Relaxed point defects in GeSnO4 (Pbcn)

Each is one defect in a periodic cell, named by the atoms that it adds and removes. Nearby atoms may have rearranged, and its site needn't be the most stable one. Unless it was free, the lattice is the bulk crystal's, which may come from another functional.

O in place of one Sn atom (Ge16O65Sn15, charge -1, atomic moments summing to 2.6 μB), loosely relaxed in r2SCAN:
96
Lattice="0 0 -9.673 9.0761 0 -4.8365 0 -11.5428 0" pbc="T T T"
O 8.478 -7.388 -13.566
Ge 9.072 -10.674 -13.33
Sn 6.824 -1.947 -13.304
Ge 6.742 -4.935 -13.228
O 5.54 -9.405 -12.545
O 5.796 -6.358 -12.462
O 5.742 -3.583 -12.529
O 5.59 -0.571 -12.432
O 8.063 -10.939 -11.751
O 7.826 -5.175 -11.744
O 8.046 -2.135 -11.643
O 7.809 -7.93 -11.51
Sn 6.804 -9.553 -10.895
Ge 6.817 -6.573 -10.867
Sn 4.508 -3.79 -10.852
Ge 4.542 -0.765 -10.882
O 1.27 -7.946 -10.224
O 5.725 -7.899 -10.092
O 1.033 -2.142 -10.13
O 5.561 -2.137 -10.117
O 1.052 -10.963 -10.031
O 5.587 -10.96 -10.02
O 1.226 -5.183 -10.034
O 5.771 -5.18 -10.034
O 8.043 -0.588 -9.352
O 3.315 -6.334 -9.342
O 7.848 -6.333 -9.305
O 3.504 -0.583 -9.329
O 3.5 -9.433 -9.211
O 8.042 -9.421 -9.205
O 3.279 -3.635 -9.209
O 7.846 -3.627 -9.227
Ge 4.547 -10.779 -8.459
Sn 4.491 -7.753 -8.475
Ge 6.811 -4.985 -8.482
Sn 2.267 -1.965 -8.459
Sn 6.825 -1.967 -8.472
Ge 2.242 -5.019 -8.441
O 1.089 -9.429 -7.717
O 5.554 -9.405 -7.688
O 1.242 -3.598 -7.705
O 5.803 -3.624 -7.702
O 1.248 -6.26 -7.563
O 5.729 -6.326 -7.633
O 1.036 -0.581 -7.624
O 5.594 -0.587 -7.601
O 3.503 -10.979 -6.912
O 8.035 -10.996 -6.937
O 3.363 -5.16 -6.9
O 7.838 -5.201 -6.892
O 3.314 -7.903 -6.797
O 7.814 -7.903 -6.834
O 3.526 -2.137 -6.805
O 8.062 -2.148 -6.806
Sn 2.268 -9.562 -6.064
Sn 6.822 -9.592 -6.056
Ge 6.749 -6.564 -6.135
Ge 2.245 -6.529 -6.081
Sn 0.013 -3.799 -6.061
Ge 0.019 -0.761 -6.077
Sn 4.551 -3.792 -6.041
Ge 4.539 -0.773 -6.047
O 1.274 -7.911 -5.267
O 5.81 -7.892 -5.281
O 1.03 -2.137 -5.293
O 5.575 -2.145 -5.284
O 1.056 -10.971 -5.184
O 5.573 -10.986 -5.188
O 1.225 -5.174 -5.163
O 5.82 -5.212 -5.162
O 7.948 -6.375 -4.502
O 3.32 -6.337 -4.517
O 3.499 -0.591 -4.489
O 8.052 -0.598 -4.497
O 7.923 -9.514 -4.408
O 3.523 -9.414 -4.417
O 7.825 -3.66 -4.372
O 3.31 -3.633 -4.378
Ge 0.004 -10.785 -3.64
Ge 4.54 -10.772 -3.636
Sn 0.009 -7.756 -3.648
Sn 4.531 -7.747 -3.649
Ge 2.278 -5.01 -3.63
Sn 2.271 -1.979 -3.632
O 1.029 -9.419 -2.889
O 1.255 -3.634 -2.869
O 1.228 -6.348 -2.776
O 1.049 -0.59 -2.767
O 3.494 -10.969 -2.081
O 3.32 -5.198 -2.077
O 3.337 -7.897 -2.003
O 3.512 -2.131 -1.964
Sn 2.276 -9.562 -1.227
Ge 2.263 -6.56 -1.206
Sn 0.016 -3.796 -1.209
Ge 0.011 -0.768 -1.204

O in place of one Sn atom (Ge16O65Sn15, charge -3, atomic moments summing to 0.9 μB), loosely relaxed in r2SCAN:
96
Lattice="0 0 -9.673 9.0761 0 -4.8365 0 -11.5428 0" pbc="T T T"
O 8.529 -7.251 -13.663
Ge 6.77 -4.956 -13.253
Sn 6.82 -1.947 -13.297
O 5.51 -9.416 -12.535
O 5.79 -6.358 -12.46
O 5.753 -3.597 -12.533
O 5.567 -0.581 -12.436
O 8.032 -10.989 -11.735
O 7.823 -5.175 -11.735
O 8.039 -2.154 -11.629
O 7.81 -7.966 -11.484
Sn 6.813 -9.559 -10.9
Sn 2.263 -9.548 -10.873
Ge 6.835 -6.605 -10.885
Sn 4.517 -3.803 -10.858
Ge 4.535 -0.764 -10.882
O 1.305 -7.947 -10.237
O 5.722 -7.9 -10.072
O 1.048 -2.147 -10.141
O 5.559 -2.139 -10.121
O 1.039 -10.968 -10.028
O 5.6 -10.976 -10.016
O 1.243 -5.171 -10.039
O 5.778 -5.186 -10.039
O 3.338 -6.318 -9.349
O 7.854 -6.335 -9.309
O 3.507 -0.587 -9.327
O 8.045 -0.61 -9.338
O 3.551 -9.433 -9.23
O 8.038 -9.444 -9.183
O 3.288 -3.629 -9.212
O 7.845 -3.627 -9.238
Ge 4.561 -10.775 -8.453
Ge 0.004 -10.623 -8.46
Sn 4.493 -7.75 -8.462
Ge 6.812 -4.991 -8.493
Sn 2.263 -1.962 -8.462
Sn 6.825 -1.977 -8.471
Ge 2.251 -5.023 -8.441
O 1.115 -9.459 -7.719
O 5.566 -9.413 -7.668
O 1.246 -3.59 -7.712
O 5.794 -3.62 -7.718
O 5.743 -6.325 -7.623
O 1.037 -0.603 -7.614
O 5.595 -0.599 -7.603
O 1.275 -6.235 -7.547
O 3.507 -10.986 -6.916
O 8.03 -11.007 -6.929
O 7.837 -5.168 -6.924
O 3.377 -5.143 -6.9
O 3.332 -7.895 -6.781
O 7.814 -7.9 -6.841
O 8.061 -2.154 -6.806
O 3.523 -2.134 -6.805
Sn 2.224 -9.559 -6.105
Ge 2.245 -6.525 -6.083
Ge 6.775 -6.545 -6.111
Sn 0.016 -3.815 -6.072
Ge 0.011 -0.771 -6.077
Sn 6.843 -9.582 -6.021
Sn 4.551 -3.783 -6.041
Ge 4.534 -0.767 -6.046
O 5.795 -7.885 -5.295
O 1.026 -2.149 -5.291
O 5.566 -2.139 -5.285
O 1.054 -10.997 -5.171
O 5.561 -10.995 -5.185
O 1.282 -7.898 -5.247
O 1.232 -5.157 -5.154
O 5.782 -5.175 -5.175
O 7.852 -6.216 -4.579
O 3.324 -6.326 -4.519
O 3.486 -0.603 -4.485
O 8.062 -0.64 -4.48
O 7.859 -9.574 -4.358
O 3.51 -9.42 -4.441
O 3.307 -3.623 -4.372
O 7.821 -3.62 -4.376
Sn 4.538 -7.75 -3.665
Ge 0.007 -10.798 -3.631
Ge 4.517 -10.768 -3.641
Sn 0.01 -7.767 -3.641
Ge 2.281 -5.009 -3.624
Sn 2.259 -1.984 -3.626
O 1.037 -9.439 -2.901
O 1.253 -3.634 -2.86
O 1.227 -6.339 -2.783
O 1.042 -0.608 -2.757
O 3.477 -10.972 -2.076
O 3.322 -5.196 -2.079
O 3.35 -7.896 -2.03
O 3.511 -2.138 -1.962
Ge 2.252 -6.585 -1.204
Sn 0.01 -3.799 -1.2
Ge 0.001 -0.768 -1.181

Ge in place of one O atom (Ge17O63Sn16, charge +2), loosely relaxed in r2SCAN:
96
Lattice="0 0 -9.673 9.0761 0 -4.8365 0 -11.5428 0" pbc="T T T"
Ge 8.907 -10.904 -13.4
Sn 8.999 -7.659 -13.385
O 5.63 -9.393 -12.531
O 5.758 -3.649 -12.538
O 5.791 -6.334 -12.445
O 5.645 -0.577 -12.376
O 7.847 -5.177 -11.775
O 8.137 -10.865 -11.741
O 8.049 -2.13 -11.671
O 7.852 -7.899 -11.649
Sn 6.815 -9.55 -10.875
Ge 6.837 -6.512 -10.904
Sn 4.523 -3.801 -10.882
Ge 4.525 -0.778 -10.854
Ge 9.056 -0.808 -10.888
O 1.207 -7.911 -10.276
O 5.777 -7.898 -10.175
O 1.025 -2.138 -10.107
O 5.549 -2.14 -10.122
O 1.024 -10.939 -10.003
O 5.519 -10.897 -10.008
O 1.224 -5.206 -10.039
O 5.762 -5.204 -10.024
O 3.286 -6.359 -9.364
O 7.955 -0.589 -9.365
O 7.843 -6.355 -9.343
O 7.841 -3.638 -9.258
O 3.497 -0.565 -9.299
O 8.029 -9.416 -9.226
O 3.287 -3.63 -9.236
O 3.311 -9.411 -9.108
Sn 4.637 -7.644 -8.542
Ge 2.258 -4.986 -8.484
Ge 6.829 -4.984 -8.485
Sn 6.806 -2.015 -8.481
Ge 4.589 -10.835 -8.406
Ge 8.969 -10.821 -8.442
Sn 2.278 -1.97 -8.447
Ge 1.973 -8.997 -7.867
O 5.517 -9.371 -7.74
O 1.242 -3.605 -7.721
O 5.787 -3.644 -7.716
O 1.169 -6.254 -7.6
O 5.772 -6.306 -7.607
O 5.662 -0.6 -7.584
O 1.03 -0.514 -7.617
O 3.22 -7.819 -7.037
O 3.608 -11.053 -6.853
O 8.02 -10.966 -6.877
O 3.297 -5.192 -6.931
O 7.862 -5.2 -6.934
O 7.814 -7.916 -6.831
O 3.537 -2.15 -6.804
O 8.06 -2.167 -6.828
Sn 6.774 -9.552 -6.07
Ge 2.227 -6.51 -6.056
Ge 6.799 -6.524 -6.077
Sn 0.01 -3.807 -6.073
Sn 4.525 -3.82 -6.069
Ge 4.604 -0.818 -6.025
Sn 2.334 -9.859 -5.623
O 1.278 -7.933 -5.302
O 5.763 -7.897 -5.31
O 1.017 -2.158 -5.304
O 5.567 -2.177 -5.267
O 5.635 -10.977 -5.15
O 1.214 -5.191 -5.179
O 5.754 -5.196 -5.195
O 0.984 -11.136 -5.059
O 3.321 -6.367 -4.534
O 7.825 -6.312 -4.539
O 7.971 -0.657 -4.546
O 3.516 -0.541 -4.474
O 8.04 -9.423 -4.381
O 3.295 -3.631 -4.404
O 7.828 -3.639 -4.397
O 3.617 -9.404 -4.249
Sn 0.002 -7.735 -3.661
Ge 4.654 -10.798 -3.57
Sn 4.58 -7.699 -3.606
Ge 2.279 -4.994 -3.648
Ge 6.789 -4.982 -3.648
Sn 2.27 -1.975 -3.637
Sn 6.772 -2.031 -3.614
O 1.022 -9.443 -2.987
O 1.261 -3.632 -2.869
O 1.242 -6.352 -2.805
O 1.033 -0.581 -2.743
O 3.52 -10.962 -2.062
O 3.332 -5.21 -2.107
O 3.328 -7.925 -1.968
O 3.521 -2.124 -1.979
Sn 2.222 -9.575 -1.359
Ge 2.272 -6.537 -1.255
Sn 0.008 -3.81 -1.22
Ge 0.004 -0.826 -1.237

Ge in place of one O atom (Ge17O63Sn16, charge +4), loosely relaxed in r2SCAN:
96
Lattice="0 0 -9.673 9.0761 0 -4.8365 0 -11.5428 0" pbc="T T T"
Ge 8.961 -10.895 -13.381
Sn 8.756 -7.587 -13.305
O 5.635 -9.39 -12.524
O 5.754 -3.618 -12.52
O 5.81 -6.344 -12.444
O 5.649 -0.576 -12.383
O 8.13 -10.869 -11.751
O 7.866 -5.202 -11.789
O 8.063 -2.124 -11.681
O 7.858 -7.907 -11.571
Sn 6.806 -9.583 -10.86
Ge 2.313 -6.538 -10.881
Ge 6.818 -6.488 -10.877
Sn 4.516 -3.798 -10.872
Sn 9.072 -3.796 -10.887
Ge 9.066 -0.794 -10.898
Ge 4.539 -0.8 -10.85
O 5.779 -7.9 -10.197
O 1.011 -2.141 -10.117
O 5.547 -2.145 -10.1
O 1.038 -10.932 -10.024
O 5.538 -10.932 -10
O 1.223 -5.265 -10.007
O 5.754 -5.194 -10.011
O 1.334 -8.03 -9.878
O 7.977 -0.569 -9.368
O 3.319 -6.406 -9.31
O 7.823 -6.344 -9.321
O 3.485 -0.563 -9.302
O 3.43 -9.41 -9.224
O 8.003 -9.396 -9.205
O 3.276 -3.662 -9.22
O 7.83 -3.613 -9.248
Ge 8.977 -10.801 -8.468
Sn 4.727 -7.669 -8.528
Sn 9.032 -7.727 -8.477
Ge 2.262 -5.022 -8.465
Ge 6.819 -4.944 -8.472
Sn 2.259 -1.992 -8.466
Sn 6.792 -1.98 -8.459
Ge 4.573 -10.825 -8.426
Ge 2.001 -8.849 -8.245
O 5.537 -9.385 -7.734
O 1.237 -3.671 -7.703
O 5.76 -3.621 -7.706
O 1.206 -6.481 -7.632
O 5.754 -6.283 -7.592
O 5.586 -0.569 -7.555
O 1.041 -0.522 -7.625
O 3.194 -8.025 -7.005
O 8.019 -10.953 -6.892
O 3.477 -10.923 -6.88
O 3.271 -5.275 -6.912
O 7.841 -5.183 -6.929
O 7.836 -7.89 -6.769
O 8.055 -2.153 -6.832
O 3.488 -2.125 -6.802
Sn 6.79 -9.547 -6.065
Ge 6.761 -6.495 -6.071
Sn 4.494 -3.804 -6.066
Ge 9.071 -0.812 -6.089
Ge 2.208 -6.558 -6.027
Sn 9.075 -3.817 -6.045
Ge 4.532 -0.79 -6.017
Sn 2.368 -9.723 -5.664
O 1.263 -8.012 -5.324
O 5.777 -7.894 -5.282
O 1.018 -2.135 -5.294
O 5.521 -2.147 -5.264
O 0.988 -11.005 -5.151
O 5.589 -10.942 -5.181
O 1.173 -5.259 -5.164
O 5.704 -5.183 -5.18
O 7.809 -6.21 -4.572
O 7.976 -0.602 -4.559
O 3.279 -6.426 -4.505
O 3.485 -0.514 -4.484
O 3.256 -3.664 -4.408
O 7.808 -3.613 -4.403
O 8.086 -9.387 -4.34
O 3.594 -9.391 -4.205
Ge 4.667 -10.802 -3.579
Sn 4.582 -7.705 -3.573
Ge 2.253 -5.026 -3.627
Ge 6.749 -4.932 -3.639
Sn 2.268 -1.987 -3.63
Sn 6.781 -1.998 -3.635
O 0.989 -9.407 -2.964
O 1.251 -3.661 -2.854
O 1.043 -0.547 -2.767
O 1.229 -6.415 -2.731
O 3.551 -11.005 -2.083
O 3.338 -5.241 -2.094
O 3.514 -2.136 -1.97
O 3.275 -7.955 -1.926
Sn 2.247 -9.669 -1.446

Ge in place of one O atom (Ge17O63Sn16, charge +6), loosely relaxed in r2SCAN:
96
Lattice="0 0 -9.673 9.0761 0 -4.8365 0 -11.5428 0" pbc="T T T"
Ge 8.895 -10.593 -13.428
Sn 9.072 -7.657 -13.339
O 5.537 -9.381 -12.568
O 5.774 -3.631 -12.598
O 5.519 -0.621 -12.528
O 5.765 -6.336 -12.438
O 7.961 -10.971 -11.829
O 7.847 -5.189 -11.791
O 7.845 -7.901 -11.674
O 8.116 -2.127 -11.712
O 3.524 -2.176 -11.449
Sn 6.768 -9.484 -10.915
Ge 6.83 -6.542 -10.904
Sn 4.635 -3.885 -10.938
Ge 4.623 -0.764 -10.906
Ge 8.644 -0.725 -10.777
O 1.214 -7.916 -10.153
O 5.634 -2.132 -10.158
O 5.6 -10.942 -10.068
O 5.79 -7.9 -10.119
O 1.237 -5.177 -10.033
O 5.795 -5.226 -10.03
O 1.033 -11.007 -9.941
O 3.286 -6.384 -9.363
O 7.871 -6.343 -9.364
O 3.514 -0.563 -9.351
O 8.128 -9.455 -9.308
O 3.454 -3.787 -9.25
O 7.859 -3.623 -9.276
O 3.477 -9.42 -9.212
O 7.937 -0.529 -9.198
Sn 2.455 -2.164 -8.851
Ge 4.533 -10.754 -8.542
Sn 4.532 -7.719 -8.502
Sn 9.071 -7.718 -8.477
Ge 2.282 -5.054 -8.499
Ge 6.814 -5.032 -8.493
Sn 6.789 -2.081 -8.441
Ge 8.962 -10.723 -8.308
O 1.336 -3.534 -7.762
O 0.957 -9.424 -7.745
O 5.454 -9.441 -7.674
O 5.743 -3.652 -7.696
O 5.609 -0.553 -7.683
O 1.193 -6.282 -7.593
O 5.74 -6.337 -7.624
O 3.336 -11.054 -6.858
O 7.787 -7.911 -6.87
O 3.273 -7.832 -6.859
O 3.295 -5.166 -6.932
O 7.827 -5.209 -6.95
O 7.974 -10.946 -6.796
O 8.016 -2.132 -6.775
O 3.439 -1.999 -6.844
Sn 6.73 -9.469 -6.075
Sn 2.249 -9.384 -6.119
Ge 2.257 -6.475 -6.055
Ge 6.776 -6.533 -6.084
Sn 0.013 -3.855 -6.128
Ge 4.911 -0.774 -6.076
Sn 4.523 -3.886 -6.006
Sn 9.008 -3.864 -6.046
Ge 9.038 -0.782 -6.021
Ge 2.349 -0.839 -5.931
O 1.082 -11.113 -5.565
O 1.036 -1.979 -5.384
O 5.715 -7.869 -5.319
O 1.223 -7.85 -5.307
O 5.607 -2.213 -5.339
O 5.767 -5.199 -5.184
O 1.229 -5.143 -5.197
O 5.595 -10.954 -5.149
O 7.843 -6.324 -4.553
O 3.311 -6.298 -4.526
O 3.433 -0.727 -4.509
O 3.48 -9.435 -4.447
O 7.934 -9.282 -4.427
O 3.23 -3.557 -4.389
O 7.852 -3.632 -4.368
O 8.108 -0.622 -4.4
Ge 6.808 -5.027 -3.655
Ge 4.51 -10.709 -3.602
Sn 4.512 -7.699 -3.64
Ge 2.253 -5.007 -3.633
Sn 6.798 -2.018 -3.648
Sn 2.263 -2.062 -3.289
O 1.027 -9.43 -2.9
O 1.161 -3.667 -2.878
O 1.217 -6.342 -2.782
O 0.991 -0.555 -2.783
O 3.463 -11.022 -2.101
O 3.3 -5.181 -2.102
O 3.278 -7.925 -1.998
Sn 2.265 -9.562 -1.21
Ge 2.259 -6.55 -1.243
O 1.036 -2.16 -0.565

Ge in place of one O atom (Ge17O63Sn16, charge +3, atomic moments summing to 0.8 μB), loosely relaxed in r2SCAN:
96
Lattice="0 0 -9.673 9.0761 0 -4.8365 0 -11.5428 0" pbc="T T T"
Ge 8.925 -10.903 -13.389
Sn 8.819 -7.618 -13.298
O 5.614 -9.398 -12.531
O 5.751 -3.632 -12.522
O 5.791 -6.348 -12.445
O 5.641 -0.575 -12.384
O 7.847 -5.194 -11.774
O 8.128 -10.862 -11.743
O 8.054 -2.121 -11.672
O 7.826 -7.903 -11.578
Sn 6.792 -9.572 -10.862
Ge 2.308 -6.551 -10.884
Ge 6.8 -6.494 -10.878
Sn 4.512 -3.799 -10.871
Sn 9.072 -3.798 -10.895
Ge 4.533 -0.795 -10.855
Ge 9.063 -0.795 -10.887
O 5.76 -7.9 -10.181
O 1.015 -2.138 -10.108
O 5.548 -2.144 -10.109
O 1.028 -10.933 -10.01
O 5.526 -10.923 -10.004
O 1.36 -8.009 -9.985
O 1.226 -5.246 -10.019
O 5.752 -5.191 -10.008
O 7.968 -0.576 -9.362
O 3.325 -6.366 -9.328
O 7.821 -6.349 -9.325
O 3.489 -0.567 -9.306
O 3.393 -9.421 -9.174
O 8.01 -9.405 -9.213
O 3.277 -3.641 -9.224
O 7.834 -3.623 -9.248
Ge 8.977 -10.807 -8.455
Sn 4.691 -7.655 -8.521
Sn 9.049 -7.73 -8.49
Ge 2.259 -5 -8.47
Ge 6.825 -4.958 -8.47
Sn 2.265 -1.978 -8.453
Sn 6.799 -1.994 -8.466
Ge 4.576 -10.832 -8.417
Ge 1.975 -8.874 -8.138
O 5.53 -9.381 -7.734
O 1.234 -3.636 -7.709
O 5.772 -3.629 -7.707
O 1.187 -6.349 -7.61
O 5.765 -6.29 -7.591
O 5.62 -0.588 -7.569
O 1.031 -0.515 -7.618
O 3.203 -7.907 -7.04
O 3.546 -10.996 -6.869
O 8.017 -10.965 -6.887
O 3.281 -5.225 -6.913
O 7.852 -5.188 -6.924
O 7.835 -7.9 -6.788
O 8.059 -2.164 -6.828
O 3.509 -2.14 -6.801
Sn 6.783 -9.553 -6.069
Ge 6.78 -6.509 -6.069
Sn 4.508 -3.81 -6.061
Ge 9.071 -0.82 -6.081
Ge 2.21 -6.52 -6.037
Ge 4.563 -0.806 -6.02
Sn 2.329 -9.761 -5.72
O 1.263 -7.964 -5.319
O 5.767 -7.897 -5.3
O 5.546 -2.164 -5.267
O 1.015 -2.144 -5.295
O 5.61 -10.964 -5.171
O 1.181 -5.224 -5.156
O 5.725 -5.19 -5.183
O 0.991 -11.058 -5.106
O 7.812 -6.253 -4.55
O 7.969 -0.633 -4.552
O 3.29 -6.399 -4.516
O 3.505 -0.55 -4.478
O 8.047 -9.411 -4.36
O 3.27 -3.655 -4.399
O 7.813 -3.627 -4.392
O 3.581 -9.407 -4.261
Ge 4.641 -10.805 -3.592
Sn 4.569 -7.717 -3.6
Ge 2.261 -5.016 -3.623
Ge 6.757 -4.955 -3.635
Sn 2.266 -1.985 -3.631
Sn 6.772 -2.013 -3.62
O 0.989 -9.415 -2.957
O 1.254 -3.652 -2.851
O 1.04 -0.562 -2.752
O 1.235 -6.403 -2.744
O 3.533 -10.993 -2.08
O 3.335 -5.233 -2.092
O 3.303 -7.949 -1.955
O 3.513 -2.134 -1.972
Sn 2.242 -9.638 -1.414
Sn 0.005 -3.816 -1.201

Ge in place of one O atom (Ge17O63Sn16, charge +5, atomic moments summing to 0.7 μB), loosely relaxed in r2SCAN:
96
Lattice="0 0 -9.673 9.0761 0 -4.8365 0 -11.5428 0" pbc="T T T"
Ge 8.915 -10.613 -13.426
Sn 9.072 -7.665 -13.33
O 5.538 -9.388 -12.563
O 5.78 -3.637 -12.571
O 5.511 -0.619 -12.534
O 5.764 -6.343 -12.441
O 7.977 -10.976 -11.826
O 7.848 -5.198 -11.781
O 7.838 -7.905 -11.669
O 8.11 -2.131 -11.693
O 3.527 -2.164 -11.526
Sn 6.769 -9.493 -10.908
Ge 6.817 -6.538 -10.902
Sn 4.596 -3.857 -10.91
Ge 4.594 -0.77 -10.912
Ge 8.675 -0.727 -10.776
O 5.624 -2.13 -10.164
O 5.593 -10.948 -10.073
O 1.224 -7.918 -10.139
O 5.785 -7.898 -10.121
O 1.225 -5.184 -10.029
O 5.781 -5.213 -10.027
O 1.044 -11.011 -9.949
O 3.296 -6.357 -9.359
O 7.861 -6.342 -9.361
O 3.528 -0.575 -9.352
O 8.121 -9.447 -9.299
O 7.849 -3.623 -9.264
O 3.487 -9.419 -9.223
O 3.368 -3.698 -9.25
O 7.933 -0.53 -9.208
Sn 2.34 -2.08 -8.745
Ge 4.536 -10.762 -8.534
Sn 4.525 -7.721 -8.499
Sn 9.071 -7.718 -8.478
Ge 2.277 -5.026 -8.496
Ge 6.805 -5.028 -8.488
Sn 6.772 -2.065 -8.442
Ge 9.006 -10.732 -8.349
O 0.966 -9.438 -7.733
O 5.475 -9.432 -7.692
O 5.743 -3.657 -7.704
O 1.299 -3.572 -7.72
O 5.619 -0.544 -7.654
O 1.204 -6.297 -7.598
O 5.742 -6.344 -7.621
O 3.382 -11.025 -6.875
O 7.798 -7.908 -6.862
O 3.276 -7.845 -6.853
O 3.3 -5.167 -6.933
O 7.827 -5.208 -6.946
O 8.002 -10.936 -6.822
O 3.55 -2.059 -6.816
O 8.014 -2.133 -6.791
Sn 6.745 -9.484 -6.086
Sn 2.251 -9.399 -6.099
Ge 2.263 -6.48 -6.059
Ge 6.78 -6.536 -6.077
Sn 0.002 -3.86 -6.096
Sn 9.018 -3.854 -6.057
Ge 2.275 -0.868 -6.134
Sn 4.533 -3.873 -6.012
Ge 4.872 -0.788 -6.049
Ge 9.036 -0.783 -6.04
O 1.077 -11.086 -5.454
O 1.223 -7.852 -5.307
O 5.728 -7.881 -5.317
O 5.636 -2.209 -5.315
O 1.035 -2.007 -5.327
O 5.6 -10.954 -5.151
O 1.229 -5.16 -5.187
O 5.768 -5.2 -5.182
O 3.389 -0.706 -4.624
O 3.312 -6.311 -4.521
O 7.839 -6.331 -4.542
O 3.487 -9.426 -4.44
O 7.953 -9.295 -4.429
O 3.247 -3.582 -4.396
O 7.856 -3.637 -4.368
O 8.107 -0.624 -4.41
Ge 4.512 -10.716 -3.617
Sn 4.517 -7.707 -3.638
Ge 2.261 -5.007 -3.628
Ge 6.807 -5.022 -3.647
Sn 6.802 -2.021 -3.634
Sn 2.269 -2.043 -3.381
O 1.036 -9.419 -2.903
O 1.182 -3.657 -2.883
O 1.22 -6.344 -2.776
O 1.001 -0.559 -2.784
O 3.456 -11.018 -2.12
O 3.302 -5.184 -2.093
O 3.282 -7.92 -1.99
Sn 2.268 -9.562 -1.215
Ge 2.259 -6.546 -1.232
O 1.025 -2.159 -0.568

Sn in place of one O atom (Ge16O63Sn17, charge +2), loosely relaxed in r2SCAN:
96
Lattice="0 0 -9.673 9.0761 0 -4.8365 0 -11.5428 0" pbc="T T T"
Ge 8.867 -10.881 -13.399
Sn 8.899 -7.642 -13.391
O 5.647 -9.385 -12.511
O 5.743 -3.642 -12.535
O 5.793 -6.321 -12.435
O 5.639 -0.595 -12.378
O 7.847 -5.18 -11.78
O 8.101 -10.877 -11.734
O 8.032 -2.148 -11.675
O 7.839 -7.894 -11.63
Sn 6.806 -9.544 -10.854
Ge 6.83 -6.502 -10.89
Sn 4.503 -3.809 -10.876
Ge 4.519 -0.799 -10.852
Ge 9.027 -0.82 -10.895
O 1.237 -7.946 -10.215
O 5.774 -7.887 -10.166
O 5.537 -2.16 -10.12
O 1.016 -2.143 -10.099
O 1.012 -10.926 -10.006
O 5.547 -10.935 -10.018
O 1.208 -5.221 -10.028
O 5.755 -5.196 -10.021
O 3.289 -6.36 -9.356
O 7.928 -0.606 -9.362
O 7.839 -6.344 -9.336
O 7.835 -3.639 -9.252
O 3.495 -0.574 -9.304
O 3.425 -9.428 -9.201
O 8.029 -9.412 -9.217
O 3.268 -3.634 -9.232
Sn 9.061 -7.72 -8.481
Sn 4.639 -7.645 -8.533
Ge 2.247 -4.998 -8.477
Ge 6.819 -4.979 -8.481
Sn 6.794 -2.026 -8.471
Ge 4.619 -10.845 -8.425
Ge 8.932 -10.841 -8.433
Sn 2.263 -1.972 -8.444
O 5.55 -9.375 -7.76
Sn 1.918 -9.163 -7.838
O 1.227 -3.62 -7.722
O 5.77 -3.644 -7.709
O 1.185 -6.318 -7.608
O 5.766 -6.3 -7.611
O 5.665 -0.607 -7.577
O 1.005 -0.514 -7.622
O 3.279 -7.817 -6.99
O 3.599 -11.014 -6.893
O 8.014 -10.962 -6.863
O 3.286 -5.183 -6.926
O 7.851 -5.191 -6.931
O 7.819 -7.903 -6.814
O 8.053 -2.17 -6.818
O 3.512 -2.138 -6.8
Sn 6.748 -9.543 -6.082
Ge 6.776 -6.509 -6.081
Sn 0.006 -3.817 -6.067
Sn 4.506 -3.807 -6.063
Ge 2.249 -6.519 -6.05
Ge 4.569 -0.79 -6.038
Sn 2.29 -9.838 -5.441
O 1.264 -7.902 -5.264
O 5.757 -7.882 -5.303
O 1.001 -2.163 -5.308
O 5.53 -2.155 -5.263
O 5.613 -10.967 -5.157
O 1.215 -5.198 -5.18
O 5.734 -5.182 -5.192
O 0.94 -11.173 -5.038
O 7.806 -6.278 -4.551
O 3.32 -6.361 -4.515
O 7.956 -0.65 -4.548
O 3.48 -0.493 -4.485
O 7.977 -9.421 -4.402
O 3.28 -3.624 -4.397
O 7.814 -3.631 -4.402
O 3.648 -9.388 -4.178
Ge 4.685 -10.796 -3.554
Sn 4.593 -7.677 -3.589
Ge 2.267 -4.997 -3.641
Ge 6.773 -4.964 -3.644
Sn 2.257 -1.97 -3.643
Sn 6.762 -2.032 -3.625
O 1.041 -9.459 -3.026
O 1.251 -3.632 -2.867
O 1.231 -6.355 -2.781
O 1.025 -0.583 -2.733
O 3.532 -10.978 -2.064
O 3.319 -5.213 -2.099
O 3.324 -7.916 -1.966
O 3.508 -2.132 -1.987
Sn 2.24 -9.587 -1.389
Ge 2.267 -6.544 -1.238
Sn 0.005 -3.815 -1.217
Ge -0.001 -0.829 -1.227
